Relaxed crystal structures

RbNiF3 (Pm-3m), relaxed in r2SCAN:
{"group": "Pm-3m", "cell": {"a": 4.071}, "sites": [["Rb", "1b", 0.5, 0.5, 0.5], ["Ni", "1a", 0, 0, 0], ["F", "3d", 0.5, 0, 0]]}
